Relaxed structures from a DFT study of Mn substituting for Si at the (110) twin boundary in MnP-type NiSi

They can include metastable forms and reference structures, such as a clean host or a free molecule. Learned potentials proposed many of the starting structures, and made any amorphous part.

A bicrystal and its third vector (MnNi72Si71, net moment 4.6 μB), relaxed in r2SCAN:
144
Lattice="5.5689 6.1081 -0.0018 -5.5689 6.1081 -0.0002 -0.0035 -0.004 25.0459" pbc="T T T"
Ni -0.308 5.52 0.009
Ni -0.309 11.629 0.006
Si -0.962 3.302 0.412
Si -0.961 9.41 0.411
Si -1.759 6.999 0.972
Si 3.809 6.998 0.974
Ni 0.386 1.609 1.333
Ni -2.457 4.822 1.304
Ni 3.112 4.821 1.302
Ni 0.387 7.717 1.335
Si -4.616 5.46 1.929
Si 0.954 5.462 1.931
Si 1.889 3.073 2.236
Si 1.891 9.181 2.237
Ni -0.346 3.756 2.731
Ni -0.344 9.861 2.73
Ni -3.111 6.892 2.86
Ni 2.459 6.893 2.864
Si -0.905 1.53 3.273
Si -0.906 7.636 3.27
Si -1.851 5.16 3.636
Si 3.722 5.16 3.627
Ni -2.44 2.937 4.196
Ni -5.223 5.92 4.158
Ni 0.345 5.919 4.16
Ni -2.441 9.045 4.191
Si 0.941 3.658 4.645
Si 0.945 9.77 4.648
Si -3.715 7.34 5.088
Si 1.859 7.34 5.09
Ni -0.341 1.96 5.533
Ni -0.34 8.071 5.523
Ni -3.122 5.083 5.579
Ni 2.449 5.083 5.563
Si -0.929 5.805 6.072
Si 4.646 5.797 6.065
Si -1.86 3.362 6.462
Si -1.856 9.474 6.456
Ni 0.331 4.081 6.939
Ni 0.341 10.187 6.946
Ni -2.446 7.207 6.994
Ni 3.131 7.2 7.002
Si 0.933 7.939 7.438
Si 0.928 1.839 7.453
Si 1.821 5.504 7.842
Si -3.734 5.507 7.874
Ni -0.346 6.239 8.33
Ni 5.232 6.242 8.329
Ni 2.444 3.253 8.362
Ni 2.449 9.357 8.372
Si -0.918 4.02 8.906
Si -0.93 10.126 8.892
Si -1.883 7.647 9.246
Si 3.719 7.654 9.269
Ni 0.31 8.389 9.647
Ni 0.358 2.308 9.69
Ni 3.121 5.443 9.685
Ni -2.443 5.426 9.773
Si -4.723 6.092 10.317
Si 0.933 6.096 10.285
Si 1.926 3.747 10.63
Si 1.831 9.856 10.582
Ni 2.341 7.685 11.116
Ni -0.292 4.317 11.233
Ni -3.155 7.527 11.175
Ni -0.295 10.375 11.23
Si -1.038 2.126 11.575
Si -1.022 8.238 11.561
Si -1.813 5.832 12.093
Mn 3.659 5.89 12.171
Ni 0.386 0.618 12.541
Ni -2.47 3.642 12.524
Ni 0.331 6.669 12.513
Ni 3.078 3.513 12.586
Si 0.952 2.784 12.942
Si 0.962 8.902 12.925
Si -3.801 5.211 13.495
Si 1.72 5.16 13.481
Ni -3.08 7.377 13.846
Ni -0.406 4.474 13.865
Ni 2.418 7.422 13.888
Ni -0.363 10.57 13.854
Si -0.921 6.732 14.448
Si 4.621 6.744 14.404
Si -1.903 3.029 14.779
Si -1.864 9.118 14.785
Ni 0.327 2.334 15.262
Ni 3.111 5.303 15.318
Ni 0.348 8.449 15.276
Ni -2.449 5.323 15.386
Si 0.894 4.567 15.792
Si 0.906 10.682 15.789
Si -3.721 7.048 16.153
Si 1.859 7.03 16.168
Ni 2.434 3.165 16.713
Ni -0.343 6.292 16.691
Ni 5.217 6.292 16.66
Ni 2.432 9.273 16.726
Si -0.949 2.435 17.18
Si -0.95 8.545 17.183
Si -1.86 4.872 17.608
Si 3.703 4.881 17.579
Ni 0.334 10.246 18.048
Ni 0.335 4.137 18.053
Ni -2.456 7.124 18.104
Ni 3.119 7.128 18.113
Si -4.656 6.407 18.579
Si 0.925 6.409 18.591
Si 1.851 2.736 18.978
Si 1.85 8.848 18.985
Ni -0.343 2.02 19.478
Ni -3.134 5.008 19.519
Ni 2.441 5.006 19.511
Ni -0.342 8.126 19.474
Si -0.936 4.277 19.963
Si -0.935 10.385 19.954
Si -1.85 6.705 20.4
Si 3.72 6.705 20.403
Ni -2.446 2.857 20.892
Ni -5.233 5.984 20.852
Ni 0.338 5.982 20.853
Ni -2.445 8.964 20.884
Si 0.929 2.098 21.415
Si 0.928 8.206 21.417
Si -3.697 4.577 21.777
Si 1.876 4.576 21.773
Ni -0.332 3.83 22.186
Ni -0.334 9.939 22.184
Ni -3.136 6.801 22.316
Ni 2.432 6.8 22.318
Si -0.901 6.118 22.808
Si 4.667 6.119 22.807
Si -1.838 2.399 23.12
Si -1.839 8.508 23.114
Ni 0.321 1.759 23.742
Ni -2.404 4.655 23.713
Ni 3.165 4.655 23.712
Ni 0.319 7.867 23.745
Si 1.019 3.936 24.073
Si 1.018 10.045 24.073
Si -3.754 6.347 24.635
Si 1.816 6.348 24.636
Ni -3.099 8.565 25.037
Ni 2.469 8.566 25.04

A bicrystal and its third vector (MnNi36Si35, net moment 4.6 μB), relaxed in r2SCAN:
72
Lattice="5.5689 0 -0.0013 0 6.1081 -0.008 -0.0057 -0.033 25.0529" pbc="T T T"
Ni 5.256 5.519 0.006
Si 4.605 3.299 0.408
Si 3.805 0.89 0.973
Ni 0.382 1.607 1.335
Ni 3.109 4.82 1.301
Si 0.951 5.458 1.928
Si 1.887 3.071 2.236
Ni 5.219 3.752 2.727
Ni 2.453 0.783 2.863
Si 4.658 1.527 3.272
Si 3.716 5.157 3.627
Ni 3.124 2.934 4.194
Ni 0.341 5.917 4.155
Si 0.937 3.656 4.646
Si 1.851 1.23 5.09
Ni 5.224 1.956 5.528
Ni 2.443 5.08 5.562
Si 4.638 5.796 6.065
Si 3.707 3.364 6.464
Ni 0.331 4.076 6.941
Ni 3.126 1.095 6.995
Si 0.933 1.842 7.45
Si 1.813 5.507 7.833
Ni 5.228 0.14 8.324
Ni 2.449 3.257 8.374
Si 4.65 4.039 8.918
Si 3.723 1.561 9.249
Ni 0.338 2.315 9.664
Ni 3.107 5.467 9.668
Si 0.885 6.086 10.305
Si 1.936 3.784 10.633
Ni 2.358 1.546 11.076
Ni 5.324 4.239 11.261
Si 4.544 2.083 11.574
Mn 3.657 5.857 12.168
Ni 0.413 0.564 12.52
Ni 3.081 3.485 12.608
Si 0.955 2.738 12.946
Si 1.715 5.12 13.491
Ni 2.441 1.259 13.927
Ni 5.177 4.4 13.872
Si 4.645 0.575 14.408
Si 3.691 2.96 14.813
Ni 0.33 2.276 15.292
Ni 3.115 5.256 15.331
Si 0.893 4.516 15.797
Si 1.853 0.867 16.181
Ni 5.215 0.131 16.679
Ni 2.422 3.113 16.732
Si 4.611 2.379 17.2
Si 3.697 4.829 17.587
Ni 3.109 0.965 18.13
Ni 0.325 4.085 18.059
Si 0.911 0.247 18.591
Si 1.837 2.683 18.993
Ni 5.217 1.963 19.489
Ni 2.429 4.947 19.517
Si 4.622 4.222 19.962
Si 3.709 0.538 20.413
Ni 3.115 2.8 20.894
Ni 0.328 5.926 20.856
Si 0.92 2.042 21.427
Si 1.865 4.52 21.78
Ni 5.226 3.774 22.19
Ni 2.422 0.636 22.328
Si 4.659 6.061 22.807
Si 3.724 2.342 23.124
Ni 3.157 4.597 23.718
Ni 0.311 1.701 23.752
Si 1.01 3.88 24.079
Si 1.808 0.179 24.645
Ni 2.46 2.399 25.045
